Relaxed point defects in AgInZn3S5 (C2221)

Each is one defect in a periodic cell, named by the atoms that it adds and removes. Nearby atoms may have rearranged, and its site needn't be the most stable one. Unless it was free, the lattice is the bulk crystal's, which may come from another functional.

One Zn vacancy (Ag8In8S40Zn23), relaxed in r2SCAN:
79
Lattice="11.1171 0 0 -16.6757 0 -11.036 -19.455 13.9678 5.518" pbc="T T T"
Ag -16.676 1.57 -9.657
Ag -11.117 1.566 -9.657
S -15.277 3.062 -8.251
S -9.699 3.074 -8.264
S -23.608 5.674 -8.285
S -18.062 5.672 -8.307
In -8.334 1.531 -6.888
In -2.708 1.577 -6.859
Zn -11.143 4.336 -6.869
Zn -16.644 4.443 -6.881
Zn -19.46 6.941 -6.893
Zn -27.796 9.57 -6.9
Zn -22.247 9.559 -6.884
Zn -13.945 6.893 -6.846
S -4.137 0.033 -5.501
S 1.408 0.008 -5.488
S -12.565 3.15 -5.52
S -6.949 3.077 -5.538
S -15.288 5.627 -5.496
S -9.744 5.671 -5.504
S -23.636 8.259 -5.531
S -18.081 8.279 -5.535
S -26.409 10.875 -5.501
S -20.856 10.876 -5.504
S -34.721 13.958 -5.52
S -29.152 13.955 -5.505
Ag -0.052 1.641 -4.2
Zn -16.63 6.944 -4.193
Ag -5.506 1.641 -4.077
Zn -8.338 4.384 -4.139
Zn -11.163 6.944 -4.084
Zn -25.014 9.537 -4.139
Zn -19.455 9.559 -4.139
In -27.789 12.412 -4.138
In -22.238 12.412 -4.139
S -1.421 0.033 -2.776
S 4.151 0.008 -2.789
S -4.111 3.15 -2.757
S -12.505 5.627 -2.781
S -6.931 5.671 -2.773
S -23.618 10.875 -2.776
S -18.053 10.876 -2.773
S -26.423 13.958 -2.757
S -20.875 13.955 -2.772
S -9.726 3.077 -2.739
S -15.274 8.259 -2.746
S -9.711 8.279 -2.742
In 2.776 1.531 -1.389
In -2.851 1.577 -1.418
Zn -5.532 4.336 -1.408
Zn -0.032 4.443 -1.396
Zn -13.848 6.893 -1.431
Zn -8.333 6.941 -1.384
Zn -16.663 9.559 -1.393
Zn -11.114 9.57 -1.377
Ag -24.983 12.432 -1.357
Ag -19.444 12.429 -1.378
S -1.399 3.062 -0.026
S 4.14 3.074 -0.013
S -9.731 5.672 0.03
S -4.185 5.674 0.008
S -12.525 8.282 -0.015
S -6.958 8.281 -0.015
S -20.855 10.889 0.019
S -15.293 10.879 0.012
Zn -2.776 4.376 1.353
Zn 2.776 4.376 1.406
Zn -11.117 7.012 1.38
Zn -5.559 6.986 1.38
Zn -13.893 9.566 1.38
Zn -8.341 9.566 1.379
In -22.234 12.437 1.38
In -16.676 12.409 1.38
S -12.497 10.889 2.74
S -6.941 10.879 2.747
S -9.709 8.282 2.774
S -4.159 8.281 2.774
Ag -13.907 12.429 4.137
Ag -8.368 12.432 4.116
